Relaxed surfaces of Ba3GeO (Pnma)

Miller indices refer to the conventional cell with roughly a = 7.7 Å, b = 10.8 Å, c = 7.6 Å. A slab's termination, or an adsorbate's site, needn't be the most stable one. Unless it was free, the lattice is the bulk crystal's, which may come from another functional.

A (121) slab (60 Ba, 20 Ge and 20 O atoms), relaxed in r2SCAN+rVV10:
100
Lattice="10.6714 0 0 -0.0972 15.115 0 0 0 34.2536" pbc="T T F"
Ba -0.003 1.248 8.234
Ba 5.269 6.402 8.211
Ba -0.057 8.813 8.214
Ba 5.429 13.943 8.238
Ba 2.717 11.293 9.296
Ba 2.77 3.525 9.536
O 0.082 3.376 9.607
Ba 8.081 4.139 9.554
O 5.391 4.263 9.606
O 0.087 10.962 9.599
O 5.319 11.808 9.625
Ge 8.006 7.597 9.709
Ge 2.846 0.066 9.787
Ge 2.7 7.713 9.801
Ba 8.04 11.401 9.772
Ge 8.075 15.046 9.879
Ba 5.692 1.796 11.111
Ba 0.345 5.817 11.121
Ba 5.288 9.346 11.12
Ba 0.204 13.414 11.071
Ba 0.247 9.697 11.849
Ba 5.045 13.091 11.842
Ba 10.463 2.133 11.86
Ba 5.121 5.494 11.863
Ba 8.069 7.511 12.966
Ge 7.998 3.967 13.123
Ge 2.583 3.864 13.246
Ba 2.775 0.509 13.318
Ge 8.195 11.332 13.283
Ba 8.025 14.681 13.327
O 5.45 0.169 13.366
O 0.046 7.508 13.383
O 5.422 7.712 13.366
Ge 2.805 11.27 13.409
O 0.006 15.056 13.379
Ba 2.724 7.67 13.699
Ba 10.465 5.363 14.907
Ba 5.669 9.877 14.875
Ba 0.372 12.946 14.902
Ba 5.908 2.229 14.96
Ba 10.315 9.224 15.52
Ba 10.495 1.559 15.626
Ba 5.683 6.062 15.572
Ba 5.031 13.63 15.584
Ba 2.772 3.77 16.586
Ge 2.689 0.2 17.007
Ge 7.942 0.113 17.12
O 0.097 3.839 17.127
O 5.433 3.839 17.127
Ge 2.924 7.564 17.134
Ba 2.72 10.89 17.089
O 0.049 11.396 17.127
O 5.384 11.396 17.127
Ge 8.177 7.477 17.247
Ba 8.048 11.903 17.165
Ba 8.094 3.908 17.668
Ba 0.371 6.118 18.627
Ba 5.183 1.615 18.682
Ba 5.737 9.163 18.669
Ba 0.453 13.568 18.734
Ba 0.4 2.315 19.347
Ba 4.958 5.448 19.294
Ba 10.396 9.846 19.351
Ba 5.1 12.915 19.379
Ba 8.142 0.008 20.555
Ge 7.964 11.523 20.845
O 0.149 0.169 20.871
Ba 8.091 7.168 20.936
O 5.415 7.508 20.887
O 0.091 7.737 20.875
Ba 2.744 8.111 20.926
O 5.346 15.08 20.888
Ge 8.283 3.814 21.008
Ge 2.573 11.461 20.97
Ge 2.868 3.71 21.131
Ba 2.797 0.166 21.287
Ba 5.745 2.183 22.391
Ba 0.403 5.544 22.394
Ba 5.724 9.701 22.411
Ba 10.522 13.095 22.405
Ba 10.521 1.861 23.133
Ba 5.173 5.881 23.142
Ba 5.48 13.446 23.134
Ba 10.565 9.379 23.183
Ge 2.693 7.746 24.374
Ge 2.86 0.08 24.544
Ge 8.019 7.612 24.467
Ba 2.729 11.392 24.482
Ge 8.068 15.08 24.453
O 5.474 3.415 24.648
O 0.113 4.302 24.647
O 5.449 10.984 24.629
Ba 2.784 3.538 24.7
Ba 8.096 4.153 24.717
O 0.01 11.831 24.655
Ba 8.052 11.499 24.958
Ba 5.597 1.275 26.043
Ba 0.197 6.43 26.019
Ba 5.34 8.849 26.016
Ba 0.154 13.979 26.04

A (100) slab (24 Ba, 8 Ge and 8 O atoms), relaxed in r2SCAN+rVV10:
40
Lattice="7.5114 0 0 0 10.7049 0 0 0 30.4602" pbc="T T F"
Ba 2.34 0.087 8.172
Ba 2.34 5.265 8.172
Ba 7.046 2.676 9.371
O 0.25 0.108 9.59
O 0.25 5.245 9.59
Ba 0.111 8.029 9.676
Ge 3.434 8.029 9.746
Ge 3.598 2.676 9.877
Ba 5.351 5.607 11.068
Ba 5.351 10.45 11.068
Ba 1.583 0.349 11.817
Ba 1.583 5.004 11.817
Ge 7.36 8.029 13.044
O 3.835 0.003 13.319
Ba 4.262 2.676 13.285
O 3.835 5.35 13.319
Ba 3.279 8.029 13.331
Ge 0.013 2.676 13.597
Ba 5.904 5.742 14.927
Ba 5.904 10.315 14.927
Ba 2.149 0.39 15.534
Ba 2.149 4.963 15.534
Ge 3.768 8.029 16.863
Ba 7.034 2.676 17.129
O 0.079 5.355 17.141
O 0.079 10.702 17.141
Ba 0.506 8.029 17.175
Ge 3.604 2.676 17.417
Ba 5.339 5.701 18.644
Ba 5.339 10.356 18.644
Ba 1.595 0.255 19.393
Ba 1.595 5.097 19.393
Ge 7.353 8.029 20.584
Ge 7.19 2.676 20.714
Ba 3.866 2.676 20.785
O 4.006 5.46 20.871
O 4.006 10.597 20.871
Ba 3.29 8.029 21.089
Ba 6.095 5.439 22.288
Ba 6.095 10.618 22.288

A (001) slab (24 Ba, 8 Ge and 8 O atoms), relaxed in r2SCAN+rVV10 with the first 16 atoms held:
40
Lattice="7.5801 0 0 0 10.7049 0 0 0 30.315" pbc="T T F"
Ba 3.902 2.676 12.731
Ge 0.223 8.029 13.206
O 3.79 0 13.28
O 3.79 5.352 13.28
Ge 7.357 2.676 13.354
Ba 3.678 8.029 13.828
Ba 1.645 0.406 14.904
Ba 1.645 4.946 14.904
Ba 5.435 0.406 15.411
Ba 5.435 4.946 15.411
Ba 7.468 8.029 16.487
O 0 0 17.035
Ge 3.567 2.676 16.961
O 0 5.352 17.035
Ge 4.013 8.029 17.109
Ba 0.112 2.676 17.584
Ba 5.215 0.061 8.116
Ba 5.215 5.291 8.116
Ba 0.182 8.029 9.183
Ge 3.948 2.676 9.585
O 7.319 5.415 9.555
O 7.319 10.642 9.555
Ge 4.079 8.029 9.735
Ba 0.107 2.676 9.801
Ba 2.173 5.608 11.071
Ba 2.173 10.449 11.071
Ba 5.98 5.692 11.772
Ba 5.98 10.366 11.772
Ba 2.19 5.692 18.543
Ba 2.19 10.366 18.543
Ba 5.963 5.608 19.244
Ba 5.963 10.449 19.244
Ba 3.897 2.676 20.514
Ge 0.289 8.029 20.58
Ge 0.158 2.676 20.73
O 3.529 5.415 20.76
O 3.529 10.642 20.76
Ba 3.972 8.029 21.132
Ba 1.425 0.061 22.199
Ba 1.425 5.291 22.199

A (120) slab (60 Ba, 20 Ge and 20 O atoms), relaxed in r2SCAN+rVV10:
100
Lattice="7.5114 0 0 0 18.5587 0 0 0 37.2863" pbc="T T F"
Ba 6.439 4.341 7.96
Ba 1.194 13.753 8.069
Ba 3.283 1.854 8.941
Ba 4.254 11.157 8.961
Ba 5.603 17.137 9.047
Ge 0.028 1.421 9.077
O 0.009 6.15 9.111
O 7.405 15.473 9.135
Ge 0.005 10.907 9.26
Ba 1.681 8.026 9.352
Ba 5.629 7.477 10.187
Ba 1.64 17.004 10.295
O 3.784 0.08 10.808
Ge 4.07 4.587 10.769
O 3.771 9.413 10.808
Ge 3.419 14.078 10.894
Ba 0.759 4.708 11.103
Ba 6.747 13.955 11.102
Ba 5.808 1.602 11.727
Ba 2.002 11.181 11.905
Ba 5.874 10.434 12.332
Ba 2.02 1.43 12.545
Ba 4.287 16.903 12.973
Ge 7.492 7.605 13.074
Ba 3.217 7.826 13.152
O 0.05 3.096 13.267
O 7.449 12.381 13.291
Ge 0.052 17.168 13.315
Ba 5.427 4.706 13.769
Ba 1.659 14.329 14.043
Ba 5.388 13.466 14.598
Ba 1.655 4.596 14.788
Ba 6.953 1.496 15.342
O 3.767 6.224 15.311
Ge 3.825 10.629 15.277
O 3.765 15.492 15.315
Ge 3.674 1.754 15.469
Ba 0.559 10.935 15.469
Ba 5.865 7.8 15.957
Ba 2.161 17.465 16.233
Ba 5.908 16.622 16.583
Ba 2.121 7.713 16.894
Ge 7.43 13.772 17.446
Ba 4.313 4.58 17.493
O 0.021 0.011 17.559
O 7.498 9.277 17.561
Ba 3.204 14.071 17.646
Ge 0.081 4.815 17.693
Ba 5.368 10.86 18.197
Ba 1.66 1.986 18.444
Ba 5.416 1.145 18.843
Ba 1.612 10.83 19.089
Ba 6.96 7.618 19.64
Ge 3.836 16.874 19.593
O 3.777 3.119 19.728
O 3.743 12.412 19.725
Ge 3.674 7.917 19.841
Ba 0.558 17.109 19.794
Ba 5.876 13.977 20.392
Ba 2.153 5.067 20.703
Ba 5.917 4.224 21.053
Ba 2.11 13.89 21.329
Ge 7.43 1.377 21.818
Ba 4.315 10.755 21.817
Ba 3.198 1.634 21.944
O 0.01 6.198 21.972
Ge 0.069 11.061 22.01
O 0.011 15.465 21.975
Ba 5.411 17.094 22.498
Ba 1.633 8.223 22.689
Ba 5.414 7.36 23.244
Ba 1.672 16.983 23.517
O 3.806 0.034 24.019
Ge 3.807 4.521 23.972
O 3.693 9.308 23.996
Ba 6.973 13.863 24.135
Ge 3.736 14.084 24.212
Ba 0.531 4.787 24.314
Ba 5.776 1.701 24.741
Ba 2.118 11.255 24.954
Ba 5.757 10.509 25.381
Ba 2.053 1.528 25.56
Ba 2.991 7.734 26.184
Ba 4.514 16.981 26.183
Ge 7.175 7.611 26.392
O 0.028 3.051 26.479
O 0.015 12.276 26.478
Ge 0.315 17.102 26.517
Ba 5.396 4.686 26.991
Ba 1.873 14.212 27.1
Ba 5.436 13.664 27.935
Ge 3.761 10.782 28.027
Ge 3.784 1.71 28.209
Ba 1.847 4.553 28.24
O 3.649 6.216 28.152
O 3.765 15.54 28.175
Ba 7.039 1.276 28.345
Ba 0.498 10.532 28.325
Ba 4.95 7.936 29.218
Ba 2.683 17.349 29.326

A (201) slab (48 Ba, 16 Ge and 16 O atoms), relaxed in r2SCAN+rVV10:
80
Lattice="10.7049 0 0 0 16.8268 0 0 0 29.3348" pbc="T T F"
Ba 7.749 2.711 7.666
O 5.85 1.693 8.315
Ge 7.997 9.776 8.553
Ba 10.314 7.152 8.83
Ba 5.703 7.156 8.869
Ba 7.94 13.038 8.859
Ba 5.647 16.216 9.074
Ba 10.567 15.83 9.194
O 5.485 13.371 9.734
O 10.605 13.427 9.717
Ba 0.09 10.805 9.929
Ge 8.013 5.041 9.975
Ge 2.519 5.358 10.022
Ba 2.823 13.61 10.001
Ba 4.69 2.888 10.106
Ba 5.246 10.765 10.06
Ba 0.401 2.917 10.252
Ge 2.648 16.724 11.037
O 10.67 8.43 11.242
O 5.363 8.364 11.276
Ba 2.66 8.159 11.418
Ge 8.151 16.474 11.385
Ba 8.033 8.724 11.637
Ba 5.925 13.91 12.234
Ba 10.277 13.777 12.306
Ba 5.639 5.905 12.438
Ba 10.399 5.957 12.428
Ba 7.967 2.836 12.472
Ge 2.713 11.711 12.715
O 0.011 3.246 12.817
O 5.322 3.225 12.921
Ba 2.684 3.766 13.187
Ba 0.384 0.609 13.409
Ba 4.932 0.626 13.363
Ge 8.018 11.595 13.363
Ba 0.348 9.605 13.766
Ba 5.004 9.551 13.822
Ge 2.649 6.845 14.536
Ba 2.707 14.509 14.463
O 0.023 15.033 14.681
O 5.375 15.082 14.654
Ge 8.001 6.444 14.799
Ba 8.06 15.606 14.872
Ba 10.356 3.738 15.513
Ba 5.701 3.684 15.568
Ba 5.737 12.68 15.925
Ge 2.666 1.694 15.972
Ba 10.284 12.663 15.972
Ba 8.037 9.523 16.148
O 10.674 10.064 16.414
O 5.364 10.043 16.517
Ge 8.065 1.577 16.62
Ba 5.047 7.331 16.906
Ba 0.286 7.384 16.897
Ba 2.615 10.453 16.863
Ba 4.925 16.338 17.029
Ba 0.573 16.206 17.101
Ba 2.68 4.565 17.698
Ba 8.012 5.13 17.916
Ge 2.798 13.641 17.949
O 0.011 4.925 18.059
O 5.317 4.858 18.092
Ge 8.001 13.392 18.297
Ba 5.753 10.372 19.083
Ba 10.042 10.401 19.229
Ba 10.599 2.524 19.275
Ge 7.872 7.931 19.313
Ba 8.176 16.506 19.334
Ba 5.442 2.484 19.406
Ge 2.66 8.248 19.36
O 0.133 16.744 19.601
O 5.253 16.689 19.618
Ba 5.214 14.285 20.141
Ba 0.295 13.899 20.261
Ba 2.588 0.25 20.476
Ba 0.351 6.133 20.466
Ba 4.962 6.137 20.505
Ge 2.644 3.513 20.781
O 0.498 11.596 21.02
Ba 2.396 10.578 21.669

A (112) slab (48 Ba, 16 Ge and 16 O atoms), relaxed in r2SCAN+rVV10 with the first 31 atoms held:
80
Lattice="13.1168 0 0 -4.3559 14.474 0 0 0 28.228" pbc="T T F"
Ba 6.5 11.969 11.658
O 10.927 3.203 11.944
O 8.749 10.44 11.944
Ba -2.119 8.912 12.231
Ba -0.071 1.518 12.326
Ba -0.619 5.342 12.546
Ba 2.809 12.631 12.514
Ge 4.503 9.235 12.589
Ba 5.276 6.006 12.736
Ge 6.424 1.687 12.778
Ba -3.086 12.493 13.191
O 2.178 0.559 13.549
O 0 7.796 13.549
Ba 3.086 3.099 13.907
Ge 6.693 13.905 14.321
Ba 7.84 9.586 14.363
Ge 8.614 6.357 14.51
Ba 10.307 2.961 14.585
Ba 0.619 10.251 14.553
Ba 0.071 14.074 14.773
Ba 2.119 6.681 14.868
O 4.368 5.152 15.155
O 2.19 12.389 15.155
Ba 6.617 3.624 15.441
Ba 4.31 10.705 15.536
Ba -1.571 7.343 15.724
Ba 8.117 0.054 15.756
Ge 0.123 3.947 15.8
Ba 0.896 0.718 15.946
Ge -2.313 10.873 15.988
Ba 5.65 7.205 16.402
Ba 8.343 5.993 7.999
Ba 5.997 13.503 8.089
Ba 2.239 1.86 8.198
Ba 0.966 6.149 8.307
Ge 6.467 10.011 8.429
Ba -0.094 9.643 8.468
Ge 8.501 2.618 8.597
Ba 6.525 0.02 8.794
Ba 4.582 7.274 8.914
O 1.989 8.354 8.892
O 4.364 1.24 9.042
Ba 11.523 3.275 9.306
Ba 9.467 11.234 9.384
Ba 3.531 10.707 9.516
Ge -1.973 6.939 9.599
Ge 8.697 14.38 9.641
Ba 5.496 3.445 9.916
O 6.634 5.982 10.081
O 4.327 13.105 10.176
Ge 2.282 4.524 10.892
Ba 7.515 8.35 10.894
Ba 3.504 0.177 11.189
Ge -0.005 11.396 11.225
Ba 9.345 0.96 11.355
Ba 8.755 4.722 11.529
Ba 1.611 8.119 11.488
O 8.648 2.491 16.919
O 6.523 9.729 16.932
Ba 7.559 12.234 17.133
Ba 3.53 4.245 17.455
Ge 4.201 1.027 17.601
Ge 2.386 8.245 17.734
Ba 9.435 4.861 17.803
Ba 1.552 12.275 18.032
Ba 8.773 8.429 18.1
O 10.917 7.087 18.189
O 0.138 0.191 18.322
Ba 10.934 1.145 18.335
Ba 0.071 5.594 18.632
Ge 4.702 13.055 18.58
Ba -2.099 12.84 18.673
Ba 7.026 2.005 18.99
Ge 6.469 5.533 18.961
Ba -0.527 9.203 19.113
Ba 5.057 9.884 19.119
O -0.29 11.481 19.433
Ba 1.581 1.98 19.578
O 2.107 4.445 19.655
Ba 3.6 6.15 20.486

A (201) slab (48 Ba, 16 Ge and 16 O atoms), relaxed in r2SCAN+rVV10:
80
Lattice="10.7049 0 0 0 16.919 0 0 0 29.3265" pbc="T T F"
Ba 2.985 2.089 7.633
O 4.842 3.154 8.33
Ge 2.72 11.971 8.572
Ba 2.783 8.703 8.772
Ba 0.397 14.597 8.827
Ba 5.011 14.564 8.875
Ba 5.008 5.46 9.093
Ba 0.165 5.884 9.21
O 0.168 8.289 9.699
O 5.211 8.309 9.738
Ba 7.837 8.113 9.951
Ba 10.685 10.908 10.014
Ge 8.202 16.434 10.039
Ge 2.7 16.712 9.974
Ba 6.03 1.979 10.112
Ba 10.312 1.964 10.25
Ba 5.328 10.926 10.287
Ge 8.05 5.009 11.06
O 0.035 13.348 11.248
O 5.343 13.421 11.299
Ge 2.544 5.208 11.441
Ba 8.044 13.609 11.384
Ba 2.662 13.118 11.671
Ba 4.736 7.741 12.228
Ba 0.458 7.935 12.29
Ba 2.749 2.016 12.445
Ba 0.276 15.825 12.412
Ba 5.093 15.876 12.438
Ge 8.001 10.049 12.664
O 10.7 1.628 12.818
O 5.395 1.647 12.929
Ba 8.027 1.11 13.201
Ge 2.71 10.182 13.289
Ba 5.778 4.243 13.395
Ba 10.33 4.275 13.428
Ba 10.34 12.166 13.765
Ba 5.741 12.233 13.858
Ba 7.995 7.246 14.398
Ge 8.059 14.924 14.528
O 5.33 6.637 14.654
O 10.682 6.702 14.672
Ge 2.707 15.334 14.798
Ba 2.642 6.093 14.929
Ba 0.388 1.106 15.468
Ba 4.988 1.173 15.561
Ba 0.426 9.096 15.931
Ba 4.978 9.064 15.899
Ge 8.062 3.157 16.038
Ba 2.675 12.229 16.125
O 0.042 11.692 16.397
O 5.348 11.711 16.508
Ge 2.649 3.29 16.662
Ba 8.101 11.323 16.881
Ba 5.629 14.433 16.914
Ba 10.445 14.382 16.888
Ba 5.811 5.404 17.036
Ba 10.089 5.598 17.098
Ba 8.015 0.222 17.656
Ge 7.896 8.131 17.886
Ba 2.691 16.649 17.942
O 10.696 16.837 18.027
O 5.388 16.91 18.078
Ge 2.697 8.33 18.266
Ba 10.681 2.413 19.039
Ba 4.959 11.375 19.076
Ba 0.677 11.361 19.215
Ba 5.332 2.431 19.313
Ge 2.849 13.824 19.288
Ba 2.485 5.226 19.376
Ge 8.052 13.546 19.353
O 10.563 5.03 19.588
O 5.521 5.05 19.628
Ba 5.518 7.455 20.117
Ba 10.361 7.879 20.234
Ba 5.75 15.661 20.5
Ba 10.363 15.694 20.452
Ba 8.136 4.637 20.555
Ge 8.073 1.368 20.754
O 10.194 10.185 20.996
Ba 8.337 11.25 21.694

A (201) slab (72 Ba, 24 Ge and 24 O atoms), relaxed in r2SCAN+rVV10:
120
Lattice="10.7049 0 0 0 16.919 0 0 0 36.057" pbc="T T F"
Ba 2.891 2.352 7.905
O 4.903 3.241 8.374
Ge 2.691 11.965 8.493
Ba 0.382 14.646 8.817
Ba 4.992 14.68 8.838
Ba 5.191 5.538 9.094
Ba 2.74 8.693 9.051
Ba 0.046 5.905 9.189
O 0.035 8.307 9.751
O 5.245 8.42 9.755
Ba 5.507 11.036 9.819
Ba 10.593 10.967 9.866
Ge 8.17 16.397 9.991
Ge 2.678 16.758 9.996
Ba 6.061 1.978 10.137
Ba 7.914 8.194 10.089
Ba 10.27 1.887 10.297
Ge 8.059 5.023 11.081
O 0.033 13.318 11.2
O 5.344 13.386 11.172
Ge 2.547 5.228 11.251
Ba 8.04 13.624 11.44
Ba 2.684 12.984 11.56
Ba 4.851 7.834 12.233
Ba 0.384 7.911 12.317
Ba 0.346 15.786 12.443
Ba 5.034 15.851 12.422
Ba 2.747 2.059 12.485
O 10.687 1.569 12.844
Ge 8.006 9.99 12.823
O 5.388 1.593 12.936
Ba 8.024 1.036 13.294
Ge 2.666 10.095 13.281
Ba 5.798 4.187 13.434
Ba 10.315 4.202 13.43
Ba 10.398 12.121 13.7
Ba 5.646 12.154 13.689
Ba 8.011 7.142 14.528
Ge 8.04 14.898 14.574
O 0.004 6.602 14.691
O 5.333 6.591 14.668
Ba 2.67 6.083 14.779
Ge 2.701 15.248 14.864
Ba 0.454 1.036 15.557
Ba 4.921 1.044 15.584
Ba 4.946 9.045 15.844
Ba 0.399 9.036 15.904
Ge 8.029 3.224 16.081
Ba 2.676 12.168 16.087
O 0.006 11.703 16.345
O 5.344 11.706 16.329
Ge 2.676 3.304 16.53
Ba 8.023 11.305 16.63
Ba 5.727 14.375 16.86
Ba 10.347 14.374 16.853
Ba 5.717 5.425 17.054
Ba 10.319 5.434 17.064
Ba 8.039 0.394 17.82
Ge 8.036 8.204 17.843
O 0.012 16.803 18.008
O 5.364 16.79 18.049
Ge 2.684 8.47 18.214
Ba 2.687 16.279 18.237
Ba 0.364 11.249 19.003
Ba 4.967 11.24 18.993
Ba 0.374 2.299 19.197
Ba 4.995 2.299 19.204
Ba 2.67 5.369 19.427
Ge 8.029 13.37 19.527
O 5.358 4.971 19.712
O 10.697 4.968 19.728
Ba 8.029 4.506 19.97
Ge 2.676 13.449 19.976
Ba 5.751 7.638 20.153
Ba 10.298 7.629 20.213
Ba 5.806 15.637 20.5
Ba 10.273 15.63 20.473
Ge 8.053 1.426 21.193
Ba 8.023 10.591 21.278
O 5.356 10.072 21.366
O 10.685 10.083 21.389
Ge 2.687 1.776 21.483
Ba 2.658 9.532 21.529
Ba 0.293 4.52 22.368
Ba 5.045 4.553 22.357
Ba 0.446 12.487 22.623
Ba 4.963 12.472 22.627
Ge 8.018 6.579 22.776
Ba 2.672 15.638 22.763
O 0.035 15.081 23.121
Ge 2.653 6.683 23.234
O 5.335 15.105 23.213
Ba 10.386 0.823 23.635
Ba 5.698 0.888 23.614
Ba 8.1 14.615 23.572
Ba 5.736 8.763 23.74
Ba 10.204 8.84 23.824
Ba 8.037 3.69 24.497
Ba 2.688 3.05 24.617
Ge 7.899 11.446 24.806
O 10.696 3.288 24.885
O 5.386 3.356 24.857
Ge 2.706 11.65 24.976
Ba 4.918 14.787 25.76
Ba 0.709 14.696 25.92
Ba 2.562 8.48 25.968
Ge 2.817 0.277 26.066
Ge 8.031 16.835 26.061
Ba 0.155 5.638 26.238
Ba 5.241 5.707 26.191
O 10.598 8.254 26.302
O 5.387 8.367 26.306
Ba 5.399 10.769 26.868
Ba 8.093 7.981 27.006
Ba 10.543 11.136 26.963
Ba 5.735 2.027 27.24
Ba 10.344 1.994 27.219
Ge 8.043 4.709 27.564
O 10.255 13.433 27.683
Ba 8.243 14.322 28.152

A (140) slab (60 Ba, 20 Ge and 20 O atoms), relaxed in r2SCAN+rVV10 with the first 40 atoms held:
100
Lattice="7.5114 0 0 0 32.1546 0 0 0 27.8184" pbc="T T F"
Ba 5.38 15.711 11.685
Ba 1.624 0.106 11.852
Ge 7.437 9.62 11.942
O 3.756 1.792 12.017
O 3.756 17.869 12.017
Ba 4.304 25.802 11.979
Ba 3.207 9.936 12.054
Ge 0.074 26.118 12.091
Ba 5.887 3.478 12.181
Ba 2.132 20.027 12.348
Ba 5.887 19.285 12.947
Ba 2.132 3.679 13.114
Ge 3.83 13.194 13.204
Ba 6.963 29.376 13.241
O 0 5.366 13.278
Ba 0.548 13.51 13.316
O 0 21.443 13.278
Ba 5.38 7.052 13.443
Ge 3.682 29.692 13.352
Ba 1.624 23.601 13.609
Ba 5.38 22.859 14.209
Ba 1.624 7.253 14.375
Ba 4.304 0.795 14.503
O 3.756 8.94 14.54
Ge 7.437 16.768 14.466
O 3.756 25.017 14.54
Ge 0.074 1.111 14.614
Ba 3.207 17.084 14.577
Ba 5.887 10.626 14.705
Ba 2.132 27.175 14.871
Ba 5.887 26.433 15.471
Ba 2.132 10.827 15.637
Ge 3.83 20.342 15.728
Ba 6.963 4.369 15.765
O 0 12.513 15.802
Ba 0.548 20.658 15.839
O 0 28.591 15.802
Ge 3.682 4.685 15.876
Ba 5.38 14.2 15.967
Ba 1.624 30.749 16.133
Ba 6.411 5.139 7.901
Ba 1.251 21.401 7.995
Ba 7.224 15.713 8.266
Ba 0.255 31.769 8.265
Ba 5.242 24.608 8.401
O 0.087 7.135 8.538
Ba 2.14 8.605 8.547
O 7.396 23.313 8.602
Ge 3.896 15.215 8.826
Ge 3.529 31.2 8.791
Ba 5.763 8.775 9.306
Ba 3.371 2.542 9.408
Ba 4.159 18.546 9.375
Ba 1.587 25.116 9.363
Ba 5.518 28.558 9.395
O 3.656 10.516 9.607
Ba 2.053 12.656 9.607
O 3.914 26.569 9.568
Ge 0.094 2.592 9.692
Ge 0.012 18.831 9.794
Ba 5.633 12.385 10.278
Ba 1.982 28.737 10.447
Ge 4.096 6.147 10.484
O 0.025 14.293 10.537
Ge 3.413 22.57 10.621
O 7.434 30.371 10.575
Ba 0.742 6.157 10.842
Ba 6.743 22.141 10.805
Ba 5.414 32.009 11.15
Ba 1.713 16.309 11.219
Ba 5.469 30.151 16.599
Ba 1.658 14.451 16.669
Ba 4.498 8.148 16.977
Ba 2.987 24.319 17.014
O 3.678 16.089 17.243
Ge 7.168 23.89 17.197
O 3.78 0.013 17.281
Ge 0.34 8.158 17.335
Ba 5.738 17.723 17.371
Ba 1.877 1.921 17.541
Ge 3.767 27.629 18.024
Ge 3.85 11.714 18.126
Ba 5.808 1.649 18.212
O 7.411 3.789 18.212
O 0.158 19.891 18.251
Ba 7.127 11.763 18.41
Ba 1.762 17.902 18.424
Ba 0.403 27.914 18.443
Ba 2.007 5.53 18.513
Ba 5.343 21.344 18.456
Ge 7.285 15.26 19.028
Ge 0.14 31.245 18.992
O 3.641 23.147 19.216
Ba 5.896 5.701 19.271
O 3.843 7.17 19.28
Ba 1.487 21.852 19.417
Ba 4.01 14.691 19.553
Ba 3.469 30.747 19.552
Ba 5.006 25.059 19.823
Ba 2.655 9.167 19.917

A (201) slab (48 Ba, 16 Ge and 16 O atoms), relaxed in r2SCAN+rVV10 with the first 32 atoms held:
80
Lattice="10.7049 0 0 0 16.8268 0 0 0 29.3162" pbc="T T F"
Ba 5.759 13.896 12.385
Ba 10.299 13.896 12.385
Ba 5.759 5.936 12.614
Ba 10.299 5.936 12.614
Ba 8.029 2.852 12.776
Ge 2.676 11.739 12.89
O 0 3.291 13.123
O 5.352 3.291 13.123
Ge 8.029 11.67 13.355
Ba 2.676 3.73 13.47
Ba 0.406 0.647 13.631
Ba 4.946 0.647 13.631
Ba 0.406 9.514 13.86
Ba 4.946 9.514 13.86
Ge 2.676 6.811 14.649
Ba 2.676 14.518 14.667
O 0 15.058 14.814
O 5.352 15.058 14.814
Ge 8.029 6.478 14.98
Ba 8.029 15.598 14.961
Ba 5.759 3.775 15.769
Ba 10.299 3.775 15.769
Ba 5.759 12.642 15.998
Ba 10.299 12.642 15.998
Ba 8.029 9.558 16.159
Ge 2.676 1.618 16.274
O 0 9.997 16.506
O 5.352 9.997 16.506
Ge 8.029 1.55 16.739
Ba 2.676 10.437 16.853
Ba 0.406 7.353 17.015
Ba 4.946 7.353 17.015
Ba 2.676 1.976 8.004
Ba 8.029 2.238 8.189
O 5.385 1.585 8.364
O 10.672 1.585 8.364
Ge 8.029 9.76 8.661
Ba 5.772 7.083 8.928
Ba 10.286 7.083 8.928
Ba 8.029 13.027 9.204
Ba 5.512 16.133 9.301
Ba 10.545 16.133 9.301
Ge 2.676 5.104 9.817
O 5.409 13.343 9.897
O 10.649 13.343 9.897
Ba 0.145 10.758 10.093
Ba 5.207 10.758 10.093
Ba 2.676 13.616 10.119
Ge 8.029 4.98 10.153
Ba 0.26 3.005 10.443
Ba 5.093 3.005 10.443
Ge 2.676 16.794 11.168
O 5.354 8.325 11.349
O 10.704 8.325 11.349
Ba 2.676 7.875 11.421
Ge 8.029 16.608 11.485
Ba 8.029 8.756 11.698
Ba 0.436 16.269 17.188
Ba 4.916 16.269 17.188
Ba 2.676 4.554 17.9
Ba 8.029 5.293 18.144
Ge 2.676 13.629 18.079
O 0.003 4.876 18.291
O 5.349 4.876 18.291
Ge 8.029 13.406 18.432
Ba 5.699 10.286 19.229
Ba 10.358 10.286 19.229
Ge 2.676 8.187 19.319
Ge 8.029 8.138 19.443
Ba 5.45 2.537 19.502
Ba 10.607 2.537 19.502
Ba 8.029 16.549 19.485
O 0.091 16.588 19.774
O 5.261 16.588 19.774
Ba 0.212 14.17 20.246
Ba 5.14 14.17 20.246
Ba 2.676 0.301 20.488
Ba 0.412 6.194 20.659
Ba 4.941 6.194 20.659
Ge 2.676 3.51 20.959
